Relaxed structures: amorphous Hf84Mg16 oxide

A learned potential made each cell by melting and quenching, and DFT then relaxed it at 0 K.

A cell of the glass, with its volume free (Hf30Mg6O66), relaxed in r2SCAN+rVV10:
102
Lattice="10.6666 0 0 0 10.6666 0 0 0 10.6666" pbc="T T T"
O 7.456 3.436 0.084
O 8.586 1.055 0.18
O 3.687 6.417 0.3
O 6.488 6.45 0.346
O 1.578 0.811 0.422
O 1.679 4.733 0.741
O 4.597 4.043 0.829
Hf 8.677 9.781 0.872
O 9.748 5.533 1.058
Hf 5.394 10.472 1.217
Hf 1.832 2.621 1.39
O 10.338 2.912 1.399
O 3.818 9.404 1.377
Hf 2.004 6.824 1.478
O 6.197 1.741 1.561
Hf 8.327 2.433 1.701
Hf 5.115 5.776 1.69
Hf 8.23 6.695 1.672
O 3.531 1.555 2.076
O 6.923 9.523 2.104
O 7.904 4.336 2.426
O 9.252 8.363 2.406
O 1.299 8.551 2.351
Hf 2.296 10.297 2.37
O 8.808 0.528 2.677
O 0.985 1.089 2.794
Hf 10.312 4.501 2.803
O 3.685 6.76 2.8
O 6.579 6.66 2.913
O 0.906 6.128 3.038
Hf 5.03 2.336 3.29
O 1.596 3.615 3.276
O 5.321 4.352 3.347
O 5.237 0.137 3.494
O 9.109 6.081 3.596
O 9.478 2.956 3.846
Hf 10.508 7.684 3.881
Hf 7.209 10.546 3.877
Hf 10.291 1.188 4.202
Hf 7.109 5.143 4.154
O 6.819 2.002 4.289
O 2.632 10.099 4.337
Hf 3.705 6.968 4.743
O 10.611 9.705 4.794
O 3.787 2.141 4.866
Hf 2.172 3.369 5.2
O 1.715 7.496 5.18
O 7.261 9.09 5.241
O 8.622 0.619 5.338
Mg 4.319 10.499 5.283
O 5.584 6.301 5.388
O 0.792 1.904 5.684
O 3.234 5.225 5.692
O 9.585 7.519 5.731
O 4.237 8.548 5.849
O 8.003 4.992 5.902
Hf 1.688 9.473 6.053
O 0.698 4.564 6.16
Hf 7.441 2.04 6.414
O 5.817 3.41 6.376
Mg 6.106 8.021 6.412
Hf 9.032 9.483 6.398
O 5.714 0.636 6.612
Mg 4.351 2.082 6.773
Hf 5.13 5.115 7.116
Hf 1.731 6.084 7.121
O 9.11 2.797 7.206
O 2.669 2.911 7.228
Hf 8.763 6.278 7.188
O 3.102 10.655 7.193
O 0.111 9.618 7.393
O 2.052 8.059 7.544
Hf 0.485 2.947 7.631
O 8.135 0.156 7.7
O 6.532 6.364 7.832
O 8.211 8.159 7.84
O 3.566 6.049 8.119
O 10.64 6.691 8.132
Mg 3.702 8.828 8.089
O 5.607 8.833 8.261
Hf 6.392 0.094 8.537
O 0.856 1.206 8.527
O 6.747 2.147 8.554
O 1.475 4.723 8.678
O 4.949 4.065 8.909
Mg 8.37 3.32 9.036
O 8.705 5.31 8.969
Hf 0.693 8.646 9.148
Hf 2.627 0.85 9.279
Hf 6.945 7.668 9.449
O 10.288 3.273 9.504
O 2.461 9.513 9.552
Hf 3.227 4.757 9.833
O 4.856 0.803 9.927
Hf 10.53 5.324 9.884
Mg 10.42 1.209 10.177
O 2.871 2.727 10.156
Hf 5.681 2.775 10.313
O 6.802 9.673 10.322
O 10.291 9.83 10.319
O 0.967 7.095 10.434
O 8.568 7.853 10.647

A cell of the glass, with its volume free (Hf29Mg6O64), relaxed in r2SCAN+rVV10:
99
Lattice="10.7331 0 0 0 10.7331 0 0 0 10.7331" pbc="T T T"
O 2.285 7.563 0.069
Hf 6.73 10.148 0.127
Hf 8.643 7.375 0.209
Hf 7.839 4.222 0.364
O 1.034 5.199 0.37
O 4.881 5.617 0.437
O 3.905 2.862 0.552
O 4.845 8.774 0.561
Hf 9.867 1.412 0.704
Hf 3.054 4.739 0.712
Hf 2.968 9.26 0.734
O 8.351 0.331 1.338
Hf 2.395 1.675 1.301
Hf 5.823 7.156 1.307
O 7.606 6.017 1.43
O 7.297 8.583 1.359
Hf 0.784 6.947 1.47
Hf 5.602 2.004 1.552
O 6.53 3.747 1.85
O 5.834 0.022 1.873
O 9.221 3.469 1.938
O 9.632 7.623 1.998
O 0.477 1.329 2.281
O 2.603 6.085 2.289
O 2.775 10.624 2.262
O 2.083 3.478 2.426
O 1.519 8.593 2.39
O 4.056 1.941 2.895
O 5.068 7.26 3.131
Hf 0.172 3.757 3.168
O 10.597 5.703 3.21
Hf 7.595 10.478 3.166
O 6.944 1.788 3.333
Hf 0.948 10.285 3.403
Hf 7.756 3.654 3.587
O 9.675 10.122 3.555
Hf 8.881 6.96 3.765
Mg 3.842 0.157 3.907
O 7.49 8.496 3.969
Hf 3.269 6.701 4.052
O 7.433 5.605 4.195
O 2.067 1.036 4.44
Hf 3.108 3.01 4.363
O 4.092 4.786 4.444
O 5.65 10.485 4.39
O 9.486 3.169 4.5
O 3.523 8.811 4.635
Hf 5.633 8.532 4.795
O 1.252 3.667 4.969
O 7.936 0.344 5.159
O 6.662 3.433 5.325
O 9.765 7.841 5.322
O 0.922 9.708 5.341
Hf 6.236 1.48 5.52
O 4.196 1.815 5.559
O 1.909 6.764 5.594
O 4.632 6.933 5.712
Hf 9.596 10.12 5.698
Hf 5.731 5.191 5.833
O 10.44 1.191 5.968
O 9.536 5.198 6.132
Hf 1.746 0.609 6.448
Hf 10.477 3.19 6.464
Hf 0.095 6.64 6.602
O 6.093 8.996 6.652
Hf 3.053 8.122 6.833
O 3.321 10.117 7.105
O 6.926 6.247 7.21
O 6.313 1.287 7.439
O 4.858 4.522 7.38
O 8.857 9.59 7.473
O 1.329 2.26 7.574
O 8.823 3.22 7.639
Mg 5.125 10.502 7.73
O 1.253 7.787 7.923
O 0.779 10.375 7.936
O 0.259 5.044 8.119
Hf 8.544 5.217 8.066
O 9.267 7.212 8.061
Hf 7.278 8.295 8.125
O 4.128 7.334 8.264
Mg 7.307 2.326 8.774
Hf 10.321 9.129 8.922
Hf 5.024 5.686 8.998
O 6.059 9.636 9.09
Mg 1.253 1.045 9.263
O 6.871 4.294 9.295
Mg 1.569 6.375 9.343
O 3.114 5.089 9.484
O 6.754 7.025 9.774
Mg 0.041 4.013 9.863
O 8.405 9.104 9.859
O 9.148 5.421 10.101
O 8.985 2.727 10.199
O 10.52 10.717 10.255
O 10.606 7.682 10.406
O 2.664 0.238 10.465
O 6.45 1.49 10.486
O 0.978 2.424 10.677

A cell of the glass, with its volume free (Hf30Mg6O66), relaxed in r2SCAN+rVV10:
102
Lattice="10.6384 0 0 0 10.6384 0 0 0 10.6384" pbc="T T T"
O 8.615 2.321 0.118
Hf 10.01 4.055 0.238
O 4.047 6.706 0.175
Hf 3.363 8.601 0.187
Mg 8.275 8.639 0.301
Mg 2.068 5.943 0.692
Mg 7.077 3.351 0.957
Hf 5.807 6.268 0.999
O 10.4 10.54 0.97
O 0.001 5.831 1.076
O 2.403 10.129 1.243
Hf 3.755 3.105 1.324
O 7.697 10.223 1.318
O 7.649 7.105 1.623
Hf 5.753 10.258 1.678
O 5.448 4.154 1.807
O 8.557 4.511 1.792
O 2.151 7.617 1.769
Mg 0.771 9.036 1.822
O 4.623 8.678 1.948
O 2.395 4.466 1.986
Hf 9.052 0.924 2.072
O 4.661 1.281 2.123
O 2.119 1.968 2.1
Hf 9.309 6.423 2.491
O 10.148 2.649 2.616
O 7.53 2.228 2.687
O 9.912 8.281 2.809
O 4.858 6.401 2.861
Hf 2.741 0.527 3.364
Hf 1.267 3.387 3.365
Hf 3.299 7.629 3.406
O 1.124 10.108 3.409
O 6.366 10.609 3.569
O 3.988 3.196 3.848
Hf 8.631 3.818 3.809
O 10.586 5.017 3.801
Hf 5.816 1.981 3.912
O 9.218 0.144 3.954
Hf 4.964 4.946 4.241
O 8.287 5.962 4.252
O 3.565 9.368 4.304
O 6.652 3.859 4.393
O 1.259 7.59 4.572
Hf 10.617 9.109 4.629
O 1.632 1.703 4.689
O 4.158 1.055 4.94
O 3.234 6.175 4.862
O 1.871 4.027 5.212
Hf 7.649 10.449 5.212
O 9.473 2.948 5.453
O 5.635 6.461 5.496
O 6.314 8.951 5.536
O 6.631 1.427 5.621
Hf 1.119 5.802 5.569
O 8.907 8.696 5.693
Hf 7.469 7.116 5.776
Hf 3.147 2.588 5.998
Hf 4.599 9.95 6.016
O 4.387 4.27 6.262
O 0.58 10.276 6.25
Hf 10.518 1.599 6.533
Hf 4.09 6.324 6.871
O 8.735 0.394 6.977
O 10.414 5.418 6.974
O 3.641 8.367 7.009
O 3.133 0.326 7.141
O 7.83 5.674 7.063
Mg 8.931 4.075 7.268
O 0.344 8.005 7.311
O 1.531 2.532 7.359
O 2.208 5.874 7.411
O 7.521 8.08 7.708
O 5.675 10.511 7.729
Hf 1.859 9.351 7.766
O 7.19 3.174 7.932
Hf 9.324 9.218 7.876
O 3.995 2.604 8.004
O 9.667 2.415 8.157
O 5.449 5.88 8.254
Hf 5.508 3.879 8.7
Hf 0.361 6.435 8.686
O 0.331 10.359 8.835
Hf 7.992 1.563 8.915
Hf 7.611 6.335 8.948
Mg 6.393 9.175 8.938
Hf 4.369 0.769 8.963
Hf 2.212 3.32 9.129
O 9.251 5.054 9.333
O 8.118 10.139 9.336
O 9.377 7.647 9.421
O 2.801 10.082 9.416
O 1.788 7.789 9.558
O 5.948 1.993 9.838
O 1.223 4.923 9.782
O 3.856 4.097 10.124
O 6.586 7.655 10.149
O 3.045 1.778 10.308
O 0.693 2.529 10.313
O 6.658 4.892 10.252
O 5.074 9.93 10.342
Hf 1.29 0.572 10.501

A cell of the glass, with its volume free (Hf29Mg6O64), relaxed in r2SCAN+rVV10:
99
Lattice="10.6548 0 0 0 10.6548 0 0 0 10.6548" pbc="T T T"
Mg 9.651 6.805 0.23
Hf 1.999 5.914 0.335
O 4.002 2.289 0.559
O 8.276 2.63 0.748
Hf 10.263 1.772 0.807
O 0.118 5.334 1.125
O 7.349 5.084 1.232
O 5.499 8.149 1.185
O 8.159 7.539 1.31
Hf 1.384 9.579 1.258
O 7.681 10.483 1.315
O 10.589 8.172 1.526
Mg 5.845 10 1.717
O 10.348 0.025 1.843
O 1.333 2.419 1.815
O 2.277 7.329 1.913
O 2.566 4.662 2.019
Hf 4.393 3.392 2.07
O 4.908 5.42 2.217
Hf 8.943 9.185 2.242
Hf 6.518 6.825 2.368
O 6.222 2.613 2.682
O 9.719 2.716 2.748
Hf 7.929 3.76 2.668
Hf 0.579 4.263 2.733
O 2.555 10.303 2.708
Hf 3.342 6.213 3.289
Mg 0.649 7.48 3.328
Hf 1.978 1.446 3.546
O 7.355 8.459 3.475
O 5.32 10.65 3.455
O 3.584 2.506 3.567
O 9.391 5.102 3.559
O 4.7 7.666 3.591
O 1.291 5.773 3.998
O 6.832 5.364 4.09
O 9.983 8.753 4.116
O 8.431 0.447 4.203
Hf 3.913 9.409 4.253
Hf 6.522 1.334 4.424
O 1.026 3.122 4.473
O 0.378 0.609 4.57
O 2.097 8.384 4.609
O 7.893 2.994 4.651
Hf 9.713 2.11 4.925
O 3.564 5.054 4.974
Hf 8.17 9.094 5.171
O 2.857 0.456 5.368
Hf 8.653 5.407 5.433
O 5.3 2.522 5.47
Hf 5.43 4.55 5.729
Hf 0.868 9.662 5.66
Hf 1.387 4.896 5.912
O 6.787 10.394 5.876
O 4.623 8.94 6.006
O 9.983 3.934 6.15
O 7.807 7.292 6.095
O 10.47 6.309 6.293
O 9.699 9.113 6.62
O 7.209 4.834 6.731
Hf 3.418 1.972 6.818
O 9.296 1.58 6.908
Mg 3.384 7.689 6.915
O 5.014 6.263 7
O 1.606 3.204 7.107
O 2.383 5.943 7.34
O 1.614 8.582 7.295
O 0.773 0.369 7.373
O 4.33 3.694 7.368
Hf 5.662 9.898 7.492
O 5.009 1.055 7.633
Hf 6.983 6.582 7.917
Hf 10.634 7.433 8.029
Hf 10.343 2.951 8.064
Hf 9.466 10.519 8.095
O 3.804 9.4 8.348
O 7.49 10.366 8.538
Hf 3.961 5.238 8.571
O 2.839 1.405 8.719
O 6.015 8.177 8.664
O 8.912 4.108 8.837
O 8.77 6.985 8.828
Hf 1.939 10.174 8.845
O 10.609 9.236 9.18
O 6.039 5.303 9.267
Mg 4.639 1.488 9.571
O 9.328 1.075 9.694
O 6.358 2.439 9.66
O 0.7 6.648 9.659
O 0.4 2.917 9.928
O 2.77 4.364 9.926
O 3.633 6.759 9.907
Hf 7.424 4.05 10.077
Hf 4.579 8.509 10.113
Hf 7.36 0.815 10.264
Mg 2.22 2.47 10.404
O 5.458 10.516 10.425
O 2.684 9.104 10.514
O 1.267 0.514 10.605
